Relaxed crystal structures

La4Zn (I4/mmm), relaxed in r2SCAN:
{"group": "I4/mmm", "cell": {"a": 3.792, "c": 22.894}, "sites": [["La", "4e", 0, 0, 0.4217], ["La", "4e", 0, 0, 0.1943], ["Zn", "2a", 0, 0, 0]]}

La9Zn (P4/mmm), relaxed in r2SCAN:
{"group": "P4/mmm", "cell": {"a": 3.757, "c": 24.741}, "sites": [["Zn", "1a", 0, 0, 0], ["La", "2h", 0.5, 0.5, 0.0738], ["La", "2g", 0, 0, 0.1814], ["La", "2h", 0.5, 0.5, 0.2871], ["La", "2g", 0, 0, 0.3937], ["La", "1d", 0.5, 0.5, 0.5]]}

La3Zn (Cmcm), relaxed in r2SCAN:
{"group": "Cmcm", "cell": {"a": 3.814, "b": 12.549, "c": 10.501}, "sites": [["La", "4c", 0, 0.4433, 0.25], ["La", "8f", 0, 0.1358, 0.0398], ["Zn", "4c", 0, 0.7371, 0.25]]}

La8Pt (Fm-3m), relaxed in r2SCAN:
{"group": "Fm-3m", "cell": {"a": 11.076}, "sites": [["Pt", "4a", 0, 0, 0], ["La", "24e", 0.2619, 0, 0], ["La", "8c", 0.25, 0.25, 0.25]]}

La2Zn (I4/mcm), relaxed in r2SCAN:
{"group": "I4/mcm", "cell": {"a": 8.231, "c": 5.044}, "sites": [["La", "8h", 0.1546, 0.6546, 0], ["Zn", "4a", 0, 0, 0.25]]}

La2Zn (I4/mmm), relaxed in PBEsol:
{"group": "I4/mmm", "cell": {"a": 3.787, "c": 11.628}, "sites": [["La", "4e", 0, 0, 0.3548], ["Zn", "2a", 0, 0, 0]]}

La3Pt (Cmcm), relaxed in r2SCAN:
{"group": "Cmcm", "cell": {"a": 3.981, "b": 12.401, "c": 10.299}, "sites": [["La", "4c", 0, 0.4177, 0.25], ["La", "8f", 0, 0.1394, 0.0638], ["Pt", "4c", 0, 0.7285, 0.25]]}

La6PtZn2 (P-62m), relaxed in PBEsol:
{"group": "P-62m", "cell": {"a": 8.702, "c": 3.788}, "sites": [["La", "3g", 0.2579, 0, 0.5], ["La", "3f", 0.5964, 0, 0], ["Pt", "1a", 0, 0, 0], ["Zn", "2d", "1/3", "2/3", 0.5]]}

La5Pt2 (C2/c), relaxed in PBEsol:
{"group": "C2/c", "cell": {"a": 17.269, "b": 6.695, "c": 7.262, "beta": 96.76}, "sites": [["La", "8f", 0.0918, 0.1066, 0.4297], ["La", "8f", 0.2192, 0.5717, 0.3184], ["La", "4e", 0, 0.5775, 0.25], ["Pt", "8f", 0.1106, 0.3078, 0.0813]]}

La4Pt3 (I-43d), relaxed in PBEsol:
{"group": "I-43d", "cell": {"a": 9.011}, "sites": [["La", "16c", 0.0595, 0.0595, 0.0595], ["Pt", "12a", 0.375, 0, 0.25]]}

La2Pt (Pnma), relaxed in PBEsol:
{"group": "Pnma", "cell": {"a": 7.272, "b": 4.985, "c": 9.103}, "sites": [["La", "4c", 0.85, 0.25, 0.0948], ["La", "4c", 1.0045, 0.25, 0.6694], ["Pt", "4c", 0.2579, 0.25, 0.0792]]}

La2Zn (Pnma), relaxed in r2SCAN:
{"group": "Pnma", "cell": {"a": 6.879, "b": 5.286, "c": 9.725}, "sites": [["La", "4c", 0.8091, 0.25, 0.0792], ["La", "4c", 0.9946, 0.25, 0.6875], ["Zn", "4c", 0.2693, 0.25, 0.1017]]}

La4PtZn (Pmn21), relaxed in r2SCAN:
{"group": "Pmn2_1", "cell": {"a": 5.072, "b": 7.478, "c": 9.347}, "sites": [["La", "2a", 0, 0.6241, 0.088], ["La", "2a", 0, 0.0825, 0.4029], ["La", "2a", 0, 0.7467, 0.6683], ["La", "2a", 0, 0.2497, 0.823], ["Pt", "2a", 0, 0.0236, 0.0788], ["Zn", "2a", 0, 0.4925, 0.3984]]}
